Relaxed structures from a DFT study of interstitial B at the 30° Shockley partial in Si (Fd-3m)

They can include metastable forms and reference structures, such as a clean host or a free molecule. Learned potentials proposed many of the starting structures, and made any amorphous part.

The defect in the dipole's cell (BSi576, charge +1), relaxed in r2SCAN:
577
Lattice="20.5541 -18.8822 0.9265 19.5229 18.8822 -0.7957 0 0 15.3992" pbc="T T T"
Si 11.991 9.031 -0.316
Si 27.565 9.823 -0.269
Si 25.378 6.673 -0.174
Si 25.36 9.022 -0.185
Si 14.229 9.817 -0.205
Si 14.255 12.187 -0.186
Si 16.549 3.534 -0.082
Si 23.22 3.532 -0.066
Si 16.498 5.891 -0.149
Si 23.168 5.884 -0.123
Si 18.723 6.669 -0.121
Si 18.705 9.025 -0.137
Si 20.929 9.807 -0.133
Si 20.938 12.163 -0.106
Si 23.158 12.949 -0.132
Si 16.499 12.954 -0.117
Si 23.193 15.305 -0.066
Si 21.013 2.741 -0.042
Si 16.558 15.313 -0.044
Si 18.8 16.107 -0.019
Si 12.379 -0.41 0.142
Si 18.911 -0.397 0.086
Si 14.551 0.391 0.071
Si 21.115 0.388 0.068
Si 12.421 -2.777 0.267
Si 25.74 -2.756 0.269
Si 28.085 -6.662 0.41
Si 10.287 -6.034 0.434
Si 10.283 -3.726 0.436
Si 30.321 -5.842 0.511
Si 30.331 -3.451 0.468
Si 8.047 -6.726 0.553
Si 5.877 -2.774 0.67
Si 32.599 -2.712 0.828
Si 5.952 -0.392 0.848
Si 3.788 0.41 0.939
Si 39.548 -0.407 1.062
Si 37.356 0.399 1.116
Si 4.064 2.764 1.162
Si 6.333 3.53 1.244
Si 32.833 -0.373 1.278
Si 6.376 5.895 1.32
Si 33.113 3.607 1.425
Si 33.134 5.947 1.473
Si 8.625 6.648 1.52
Si 30.907 2.866 1.627
Si 28.696 6.713 1.605
Si 28.688 9.054 1.624
Si 10.874 9.84 1.582
Si 9.184 -0.624 1.718
Si 10.949 2.695 1.682
Si 13.135 5.882 1.682
Si 26.5 5.899 1.739
Si 15.354 9.035 1.735
Si 13.172 3.518 1.764
Si 26.544 3.548 1.793
Si 19.84 5.882 1.814
Si 15.365 6.672 1.759
Si 22.057 6.665 1.804
Si 22.036 9.018 1.789
Si 17.588 9.811 1.784
Si 24.251 9.8 1.751
Si 24.252 12.149 1.775
Si 17.606 12.17 1.811
Si 19.836 12.954 1.828
Si 17.677 2.746 1.867
Si 24.344 2.747 1.858
Si 19.894 3.528 1.873
Si 19.886 15.31 1.899
Si 22.112 16.107 1.882
Si 15.596 -0.398 2.046
Si 22.251 -0.402 1.995
Si 28.826 -0.386 1.968
Si 11.245 0.369 2.039
Si 17.802 0.393 2.01
Si 24.448 0.394 1.975
Si 17.967 -16.116 2.092
Si 20.193 -15.318 2.075
Si 20.24 -12.962 2.149
Si 20.172 -3.536 2.118
Si 15.724 -2.752 2.131
Si 22.388 -2.754 2.128
Si 15.821 -12.156 2.201
Si 22.469 -12.178 2.167
Si 15.82 -9.807 2.227
Si 22.484 -9.819 2.198
Si 18.036 -9.025 2.192
Si 24.717 -9.042 2.247
Si 18.012 -6.673 2.181
Si 24.704 -6.681 2.227
Si 13.569 -5.904 2.242
Si 20.229 -5.891 2.173
Si 13.526 -3.551 2.193
Si 26.894 -3.532 2.23
Si 11.386 -9.063 2.345
Si 26.935 -5.894 2.307
Si 9.168 -2.884 2.328
Si 29.119 -2.711 2.316
Si 30.894 0.608 2.254
Si 29.199 -9.852 2.406
Si 11.374 -6.725 2.369
Si 31.45 -6.66 2.469
Si 6.941 -5.957 2.498
Si 6.96 -3.618 2.545
Si 33.698 -5.902 2.66
Si 33.747 -3.538 2.734
Si 7.254 0.365 2.698
Si 36.015 -2.773 2.816
Si 2.716 -0.406 2.856
Si 0.526 0.4 2.907
Si 36.3 -0.421 3.037
Si 34.139 0.382 3.123
Si 7.477 2.706 3.152
Si 34.204 2.763 3.297
Si 32.028 6.72 3.416
Si 9.747 3.434 3.538
Si 29.789 3.718 3.519
Si 9.752 5.825 3.479
Si 29.789 6.026 3.537
Si 11.992 9.031 3.535
Si 11.986 6.65 3.58
Si 27.581 9.809 3.58
Si 14.316 2.738 3.731
Si 27.654 2.77 3.715
Si 16.492 5.888 3.702
Si 23.179 5.884 3.727
Si 18.719 6.668 3.73
Si 25.39 6.676 3.674
Si 18.704 9.025 3.712
Si 25.367 9.025 3.664
Si 14.229 9.816 3.65
Si 20.928 9.809 3.717
Si 14.253 12.185 3.673
Si 20.943 12.166 3.743
Si 16.495 12.954 3.74
Si 23.166 12.951 3.716
Si 21.024 2.743 3.807
Si 16.541 3.53 3.771
Si 23.232 3.531 3.782
Si 16.551 15.313 3.815
Si 23.213 15.309 3.78
Si 18.79 16.107 3.838
Si 18.952 -0.394 3.93
Si 25.524 -0.4 3.931
Si 21.155 0.391 3.918
Si 27.696 0.404 3.861
Si 21.277 -16.115 3.993
Si 16.885 -15.31 4.037
Si 23.519 -15.321 4.02
Si 19.053 -2.748 4.033
Si 12.225 -0.427 4.048
Si 14.439 0.388 3.953
Si 16.919 -12.955 4.107
Si 23.575 -12.962 4.095
Si 19.138 -12.17 4.082
Si 19.144 -9.813 4.113
Si 21.368 -9.032 4.119
Si 21.347 -6.676 4.106
Si 16.901 -5.89 4.107
Si 23.573 -5.898 4.136
Si 16.846 -3.537 4.056
Si 23.52 -3.542 4.073
Si 12.414 -2.773 4.124
Si 25.74 -2.747 4.117
Si 25.818 -12.188 4.162
Si 12.509 -9.831 4.24
Si 25.842 -9.82 4.185
Si 14.713 -9.026 4.162
Si 14.692 -6.677 4.155
Si 28.082 -9.041 4.303
Si 28.09 -6.661 4.257
Si 10.243 -5.913 4.291
Si 10.224 -3.553 4.299
Si 30.343 -3.455 4.297
Si 8.046 -6.726 4.404
Si 30.328 -5.842 4.354
Si 5.917 -2.794 4.514
Si 6.128 -0.431 4.637
Si 32.628 -2.733 4.653
Si 3.919 0.391 4.745
Si 30.939 0.611 4.71
Si 32.991 -0.403 5.011
Si 39.501 -0.408 4.954
Si 37.313 0.399 5.016
Si 4.083 2.755 5.001
Si 6.346 3.52 5.077
Si 33.136 3.619 5.238
Si 6.384 5.888 5.161
Si 30.938 2.868 5.343
Si 33.143 5.956 5.315
Si 8.63 6.646 5.365
Si 10.873 9.843 5.432
Si 10.921 2.681 5.547
Si 13.125 5.871 5.536
Si 28.695 6.726 5.499
Si 28.688 9.061 5.5
Si 13.157 3.503 5.619
Si 26.54 3.548 5.639
Si 26.5 5.901 5.595
Si 15.358 6.664 5.612
Si 15.353 9.028 5.587
Si 22.036 9.017 5.637
Si 17.587 9.807 5.634
Si 24.252 9.797 5.6
Si 24.249 12.145 5.629
Si 28.999 -0.355 5.707
Si 17.683 2.748 5.713
Si 24.345 2.746 5.715
Si 19.899 3.53 5.72
Si 19.843 5.884 5.661
Si 22.06 6.665 5.65
Si 17.609 12.166 5.66
Si 19.839 12.953 5.677
Si 19.893 15.31 5.744
Si 22.121 16.107 5.724
Si 17.826 0.396 5.834
Si 17.959 -16.114 5.946
Si 20.186 -15.315 5.931
Si 15.63 -0.398 5.852
Si 22.256 -0.4 5.871
Si 24.457 0.394 5.856
Si 20.237 -12.958 6.001
Si 22.467 -12.172 6.02
Si 15.829 -12.149 6.044
Si 22.486 -9.812 6.048
Si 18.039 -9.022 6.043
Si 18.013 -6.669 6.035
Si 20.23 -5.888 6.025
Si 13.532 -3.554 6.042
Si 20.174 -3.534 5.971
Si 15.729 -2.752 5.973
Si 22.39 -2.753 5.979
Si 11.088 0.349 5.989
Si 15.824 -9.801 6.077
Si 24.72 -9.033 6.098
Si 24.713 -6.67 6.075
Si 13.575 -5.906 6.085
Si 26.917 -3.512 6.072
Si 29.152 -2.689 6.141
Si 11.387 -9.064 6.169
Si 11.378 -6.728 6.17
Si 26.948 -5.879 6.151
Si 29.2 -9.853 6.254
Si 31.444 -6.656 6.32
Si 9.142 -2.874 6.305
Si 6.937 -5.964 6.354
Si 6.943 -3.625 6.425
Si 33.69 -5.898 6.517
Si 33.734 -3.531 6.593
Si 35.996 -2.765 6.672
Si 2.774 -0.405 6.66
Si 0.58 0.4 6.725
Si 7.089 0.394 6.651
Si 36.167 -0.402 6.923
Si 9.14 -0.621 6.961
Si 33.969 0.428 7.008
Si 7.447 2.724 7.022
Si 34.168 2.789 7.146
Si 29.847 3.56 7.335
Si 9.744 5.831 7.333
Si 32.032 6.725 7.26
Si 9.731 3.443 7.394
Si 29.833 5.916 7.376
Si 11.982 6.652 7.432
Si 11.99 9.032 7.384
Si 27.569 9.817 7.436
Si 25.383 6.671 7.525
Si 25.362 9.019 7.516
Si 14.229 9.815 7.5
Si 14.255 12.184 7.52
Si 14.329 2.738 7.577
Si 27.665 2.769 7.555
Si 16.548 3.535 7.618
Si 23.226 3.531 7.632
Si 16.497 5.891 7.551
Si 23.172 5.883 7.578
Si 18.723 6.669 7.579
Si 18.705 9.025 7.563
Si 20.929 9.807 7.567
Si 20.939 12.163 7.594
Si 23.158 12.948 7.568
Si 16.498 12.956 7.586
Si 23.193 15.305 7.634
Si 27.884 0.427 7.659
Si 21.018 2.742 7.658
Si 16.555 15.315 7.658
Si 18.799 16.107 7.684
Si 21.291 -16.114 7.835
Si 12.377 -0.41 7.842
Si 18.918 -0.396 7.789
Si 25.661 -0.393 7.756
Si 14.549 0.391 7.771
Si 21.126 0.388 7.773
Si 16.869 -15.311 7.889
Si 23.531 -15.323 7.86
Si 23.581 -12.963 7.939
Si 19.135 -12.169 7.934
Si 16.839 -3.534 7.907
Si 23.533 -3.533 7.92
Si 19.048 -2.748 7.884
Si 16.913 -12.953 7.957
Si 25.824 -12.193 8.006
Si 19.147 -9.812 7.963
Si 25.844 -9.823 8.032
Si 14.709 -9.028 8.012
Si 21.371 -9.029 7.97
Si 14.682 -6.679 8.008
Si 21.355 -6.671 7.955
Si 16.893 -5.888 7.958
Si 23.582 -5.891 7.984
Si 12.421 -2.778 7.966
Si 25.76 -2.744 7.96
Si 12.494 -9.812 8.089
Si 28.087 -6.659 8.106
Si 10.287 -6.035 8.134
Si 10.283 -3.727 8.136
Si 30.327 -3.443 8.146
Si 28.083 -9.04 8.151
Si 30.322 -5.835 8.206
Si 8.049 -6.732 8.256
Si 5.877 -2.774 8.37
Si 32.599 -2.718 8.513
Si 5.952 -0.393 8.548
Si 3.788 0.41 8.64
Si 39.542 -0.407 8.772
Si 37.346 0.402 8.823
Si 32.845 -0.375 8.928
Si 4.065 2.764 8.861
Si 6.333 3.531 8.943
Si 6.376 5.896 9.02
Si 33.126 3.631 9.107
Si 33.14 5.966 9.166
Si 8.625 6.649 9.22
Si 30.916 2.907 9.293
Si 28.707 6.701 9.313
Si 28.693 9.045 9.334
Si 10.873 9.843 9.282
Si 9.185 -0.624 9.416
Si 10.949 2.695 9.381
Si 13.134 5.882 9.382
Si 26.505 5.897 9.44
Si 15.355 9.034 9.437
Si 24.252 9.799 9.45
Si 13.172 3.518 9.464
Si 26.546 3.545 9.485
Si 19.84 5.882 9.513
Si 15.365 6.671 9.46
Si 22.058 6.665 9.502
Si 22.036 9.017 9.488
Si 17.588 9.81 9.484
Si 24.253 12.148 9.475
Si 17.606 12.169 9.511
Si 19.836 12.953 9.528
Si 17.678 2.746 9.566
Si 24.349 2.744 9.557
Si 19.895 3.528 9.571
Si 19.887 15.31 9.599
Si 22.113 16.107 9.582
Si 15.595 -0.399 9.744
Si 22.284 -0.399 9.69
Si 28.885 -0.36 9.683
Si 11.244 0.369 9.738
Si 17.8 0.393 9.707
Si 24.496 0.392 9.66
Si 17.97 -16.111 9.785
Si 20.195 -15.316 9.774
Si 20.241 -12.959 9.847
Si 20.178 -3.533 9.817
Si 15.723 -2.752 9.83
Si 22.396 -2.752 9.824
Si 22.471 -12.176 9.867
Si 15.829 -12.148 9.898
Si 15.824 -9.8 9.926
Si 22.487 -9.816 9.897
Si 18.04 -9.021 9.891
Si 24.72 -9.037 9.946
Si 18.016 -6.668 9.88
Si 24.709 -6.674 9.926
Si 13.569 -5.905 9.942
Si 20.234 -5.887 9.872
Si 13.525 -3.551 9.893
Si 26.905 -3.519 9.924
Si 30.972 0.665 9.946
Si 11.387 -9.064 10.045
Si 26.942 -5.885 10.004
Si 9.169 -2.884 10.027
Si 29.133 -2.697 10.006
Si 29.199 -9.85 10.105
Si 11.374 -6.726 10.07
Si 31.446 -6.655 10.167
Si 6.942 -5.957 10.198
Si 6.96 -3.618 10.245
Si 33.693 -5.897 10.363
Si 33.734 -3.526 10.431
Si 7.255 0.365 10.397
Si 36.006 -2.772 10.518
Si 2.718 -0.407 10.557
Si 0.529 0.401 10.609
Si 36.275 -0.417 10.754
Si 34.112 0.426 10.779
Si 7.477 2.706 10.851
Si 34.209 2.798 10.987
Si 32.029 6.716 11.115
Si 9.747 3.434 11.238
Si 29.78 3.678 11.197
Si 9.752 5.826 11.179
Si 11.991 9.032 11.234
Si 29.798 5.999 11.253
Si 11.986 6.651 11.28
Si 14.228 9.818 11.35
Si 27.58 9.81 11.28
Si 14.316 2.738 11.43
Si 27.637 2.772 11.421
Si 16.492 5.886 11.401
Si 23.179 5.883 11.425
Si 18.719 6.667 11.429
Si 25.389 6.674 11.371
Si 18.705 9.024 11.411
Si 25.367 9.024 11.364
Si 20.929 9.808 11.415
Si 14.25 12.189 11.372
Si 20.944 12.165 11.442
Si 16.494 12.954 11.438
Si 23.167 12.951 11.415
Si 21.023 2.742 11.504
Si 16.541 3.528 11.469
Si 23.231 3.529 11.478
Si 16.548 15.312 11.514
Si 23.214 15.309 11.478
Si 18.788 16.106 11.537
Si 18.953 -0.395 11.623
Si 25.55 -0.4 11.638
Si 21.158 0.39 11.603
Si 27.73 0.416 11.556
Si 21.277 -16.114 11.693
Si 16.899 -15.304 11.733
Si 23.519 -15.321 11.72
Si 19.054 -2.749 11.73
Si 12.225 -0.428 11.748
Si 14.437 0.388 11.651
Si 23.575 -12.961 11.795
Si 16.921 -12.949 11.806
Si 19.141 -12.167 11.782
Si 19.146 -9.811 11.813
Si 21.37 -9.031 11.819
Si 21.349 -6.674 11.806
Si 16.901 -5.891 11.806
Si 23.576 -5.897 11.835
Si 16.846 -3.538 11.754
Si 23.522 -3.541 11.772
Si 12.414 -2.774 11.823
Si 25.744 -2.748 11.813
Si 25.817 -12.187 11.862
Si 12.507 -9.833 11.941
Si 25.841 -9.82 11.885
Si 14.712 -9.029 11.862
Si 14.691 -6.679 11.855
Si 28.081 -9.042 12.002
Si 28.085 -6.662 11.957
Si 10.243 -5.914 11.991
Si 10.224 -3.553 11.999
Si 30.318 -3.457 11.996
B 31.176 0.736 11.968
Si 8.045 -6.726 12.105
Si 30.322 -5.847 12.057
Si 5.917 -2.792 12.212
Si 32.589 -2.732 12.349
Si 6.131 -0.43 12.336
Si 3.924 0.392 12.443
Si 32.892 -0.379 12.663
Si 39.5 -0.409 12.652
Si 37.311 0.402 12.72
Si 4.084 2.756 12.701
Si 6.346 3.52 12.777
Si 33.164 3.617 12.947
Si 6.385 5.888 12.861
Si 30.969 2.834 13.015
Si 33.136 5.957 13.019
Si 8.63 6.647 13.065
Si 10.873 9.843 13.132
Si 10.921 2.682 13.246
Si 13.125 5.871 13.235
Si 28.691 6.723 13.197
Si 28.687 9.06 13.199
Si 13.157 3.503 13.318
Si 26.53 3.55 13.346
Si 26.494 5.902 13.296
Si 15.359 6.664 13.31
Si 22.059 6.665 13.348
Si 15.353 9.028 13.284
Si 22.035 9.017 13.336
Si 17.587 9.806 13.333
Si 24.251 9.798 13.299
Si 24.249 12.146 13.328
Si 17.682 2.747 13.411
Si 24.335 2.745 13.415
Si 19.897 3.529 13.418
Si 19.842 5.883 13.36
Si 17.61 12.165 13.358
Si 19.84 12.952 13.375
Si 19.894 15.309 13.442
Si 22.122 16.107 13.422
Si 15.63 -0.399 13.549
Si 28.874 -0.387 13.477
Si 17.826 0.394 13.528
Si 24.435 0.392 13.542
Si 17.958 -16.112 13.648
Si 20.186 -15.315 13.632
Si 22.24 -0.403 13.559
Si 20.237 -12.958 13.701
Si 15.828 -12.156 13.747
Si 22.467 -12.172 13.72
Si 22.485 -9.813 13.748
Si 18.037 -9.025 13.743
Si 18.01 -6.672 13.734
Si 20.228 -5.891 13.724
Si 13.532 -3.554 13.741
Si 20.17 -3.537 13.669
Si 15.729 -2.753 13.671
Si 22.386 -2.756 13.677
Si 11.089 0.35 13.688
Si 15.821 -9.806 13.778
Si 24.72 -9.034 13.798
Si 24.71 -6.67 13.777
Si 13.575 -5.907 13.784
Si 26.899 -3.514 13.777
Si 11.387 -9.066 13.87
Si 11.378 -6.729 13.87
Si 26.946 -5.883 13.855
Si 29.146 -2.714 13.867
Si 30.999 0.592 13.925
Si 29.2 -9.852 13.954
Si 31.443 -6.655 14.021
Si 9.142 -2.873 14.005
Si 6.935 -5.96 14.052
Si 6.942 -3.623 14.124
Si 33.685 -5.885 14.212
Si 33.725 -3.51 14.295
Si 35.995 -2.764 14.37
Si 2.778 -0.405 14.355
Si 0.586 0.399 14.419
Si 7.09 0.394 14.35
Si 36.161 -0.403 14.617
Si 9.141 -0.62 14.661
Si 33.942 0.412 14.719
Si 7.448 2.725 14.721
Si 34.161 2.778 14.864
Si 9.745 5.831 15.033
Si 32.027 6.717 14.968
Si 9.732 3.443 15.094
Si 29.84 3.542 15.059
Si 29.825 5.91 15.071
Si 11.983 6.651 15.13
Si 14.33 2.738 15.276
Si 27.647 2.755 15.259
Si 27.759 0.403 15.405
Si 21.291 -16.115 15.536
Si 25.566 -0.41 15.466
Si 16.867 -15.319 15.594
Si 23.531 -15.323 15.56
Si 23.581 -12.964 15.639
Si 19.131 -12.175 15.634
Si 16.838 -3.536 15.606
Si 23.517 -3.544 15.622
Si 19.046 -2.75 15.583
Si 16.907 -12.96 15.66
Si 25.824 -12.194 15.706
Si 19.142 -9.817 15.664
Si 25.843 -9.825 15.733
Si 14.706 -9.032 15.713
Si 21.367 -9.035 15.67
Si 14.68 -6.682 15.707
Si 21.348 -6.678 15.655
Si 16.891 -5.891 15.658
Si 23.574 -5.899 15.686
Si 12.492 -9.818 15.791
Si 28.082 -9.043 15.851
